Relaxed crystal structures

HfMoZn4 (F-43m), relaxed in r2SCAN:
{"group": "F-43m", "cell": {"a": 7.071}, "sites": [["Hf", "4a", 0, 0, 0], ["Mo", "4c", 0.25, 0.25, 0.25], ["Zn", "16e", 0.6244, 0.6244, 0.6244]]}
